Relaxed structures: Zr2V3Pt

One point defect at a time was put into Zr2V3Pt: V vacancy; V-on-Zr antisite; Pt-on-Zr antisite. The perfect cell has 36 atoms. Its lattice was held, and the atoms relaxed.

Zr2V3Pt (P63/mmc), relaxed in PBEsol:
{"group": "P6_3/mmc", "cell": {"a": 5.069, "c": 8.719}, "sites": [["Pt", "2a", 0, 0, 0], ["V", "6h", 0.1727, 0.3455, 0.75], ["Zr", "4f", "1/3", "2/3", 0.0599]]}

A neutral V vacancy in Zr2V3Pt (P63/mmc), 36-atom cell, relaxed in r2SCAN:
{"group": "Amm2", "cell": {"a": 8.762, "b": 15.366, "c": 8.872}, "sites": [["Pt", "4c", 0.2481, 0, 0.3318], ["Pt", "8f", 0.2481, 0.1649, 0.8353], ["V", "2b", 0.5, 0, 0.4929], ["V", "4d", 0, 0.0624, 0.9244], ["V", "4d", 0, 0.085, 0.4175], ["V", "4d", 0, 0.1671, 0.6609], ["V", "4d", 0, 0.2488, 0.9198], ["V", "4e", 0.5, 0.0775, 0.7415], ["V", "4e", 0.5, 0.0892, 0.2419], ["V", "4e", 0.5, 0.1659, 0.011], ["V", "4e", 0.5, 0.2473, 0.7513], ["Zr", "4c", 0.1892, 0, 0.6663], ["Zr", "4c", 0.3233, 0, 0.9991], ["Zr", "8f", 0.1934, 0.1673, 0.1684], ["Zr", "8f", 0.3083, 0.1673, 0.5002]]}

A neutral V vacancy in Zr2V3Pt (P63/mmc), 36-atom cell, relaxed in PBEsol:
{"group": "Amm2", "cell": {"a": 8.719, "b": 15.208, "c": 8.781}, "sites": [["Pt", "4c", 0.2481, 0, 0.6683], ["Pt", "8f", 0.2482, 0.1649, 0.1646], ["V", "2b", 0.5, 0, 0.5056], ["V", "4d", 0, 0.0666, 0.0756], ["V", "4d", 0, 0.0847, 0.5842], ["V", "4d", 0, 0.1671, 0.339], ["V", "4d", 0, 0.2497, 0.0795], ["V", "4e", 0.5, 0.078, 0.2577], ["V", "4e", 0.5, 0.0887, 0.7575], ["V", "4e", 0.5, 0.1661, 0.9903], ["V", "4e", 0.5, 0.248, 0.2496], ["Zr", "4c", 0.1876, 0, 0.3328], ["Zr", "4c", 0.3213, 0, 0.0006], ["Zr", "8f", 0.1933, 0.1674, 0.8317], ["Zr", "8f", 0.3081, 0.1671, 0.5]]}

A neutral V-on-Zr antisite in Zr2V3Pt (P63/mmc), 36-atom cell, relaxed in r2SCAN:
{"group": "P31m", "cell": {"a": 8.872, "c": 8.762}, "sites": [["Pt", "3c", 0, 0.3321, 0.0003], ["Pt", "3c", 0, 0.3333, 0.5006], ["V", "1a", 0, 0, 0.9363], ["V", "3c", 0, 0.1586, 0.2464], ["V", "3c", 0, 0.5074, 0.7509], ["V", "6d", 0.1585, 0.8308, 0.7526], ["V", "6d", 0.1721, 0.5062, 0.25], ["Zr", "1a", 0, 0, 0.5607], ["Zr", "2b", "1/3", "2/3", 0.5608], ["Zr", "2b", "1/3", "2/3", 0.94], ["Zr", "3c", 0, 0.6677, 0.4401], ["Zr", "3c", 0, 0.6725, 0.0571]]}

A neutral V-on-Zr antisite in Zr2V3Pt (P63/mmc), 36-atom cell, relaxed in PBEsol:
{"group": "P31m", "cell": {"a": 8.781, "c": 8.719}, "sites": [["Pt", "3c", 0, 0.6667, 0.5005], ["Pt", "3c", 0, 0.6682, 0.0003], ["V", "1a", 0, 0, 0.9375], ["V", "3c", 0, 0.493, 0.7508], ["V", "3c", 0, 0.8411, 0.2469], ["V", "6d", 0.1588, 0.3279, 0.7524], ["V", "6d", 0.172, 0.666, 0.2498], ["Zr", "1a", 0, 0, 0.5609], ["Zr", "2b", "1/3", "2/3", 0.5608], ["Zr", "2b", "1/3", "2/3", 0.94], ["Zr", "3c", 0, 0.3275, 0.057], ["Zr", "3c", 0, 0.3325, 0.4402]]}

A neutral Pt-on-Zr antisite in Zr2V3Pt (P63/mmc), 36-atom cell, relaxed in r2SCAN:
{"group": "P31m", "cell": {"a": 8.872, "c": 8.762}, "sites": [["Pt", "1a", 0, 0, 0.9231], ["Pt", "3c", 0, 0.3341, 0.5016], ["Pt", "3c", 0, 0.3355, 0.0015], ["V", "3c", 0, 0.1574, 0.2481], ["V", "3c", 0, 0.5139, 0.75], ["V", "6d", 0.1623, 0.8327, 0.7524], ["V", "6d", 0.1724, 0.5074, 0.2515], ["Zr", "1a", 0, 0, 0.5557], ["Zr", "2b", "1/3", "2/3", 0.5627], ["Zr", "2b", "1/3", "2/3", 0.9406], ["Zr", "3c", 0, 0.6689, 0.439], ["Zr", "3c", 0, 0.6744, 0.0567]]}

A neutral Pt-on-Zr antisite in Zr2V3Pt (P63/mmc), 36-atom cell, relaxed in PBEsol:
{"group": "P31m", "cell": {"a": 8.781, "c": 8.719}, "sites": [["Pt", "1a", 0, 0, 0.9271], ["Pt", "3c", 0, 0.6647, 0.0014], ["Pt", "3c", 0, 0.6661, 0.5012], ["V", "3c", 0, 0.4873, 0.7497], ["V", "3c", 0, 0.8417, 0.2483], ["V", "6d", 0.1621, 0.3294, 0.7522], ["V", "6d", 0.1725, 0.6654, 0.2512], ["Zr", "1a", 0, 0, 0.5576], ["Zr", "2b", "1/3", "2/3", 0.5625], ["Zr", "2b", "1/3", "2/3", 0.9406], ["Zr", "3c", 0, 0.3255, 0.0563], ["Zr", "3c", 0, 0.3314, 0.4393]]}
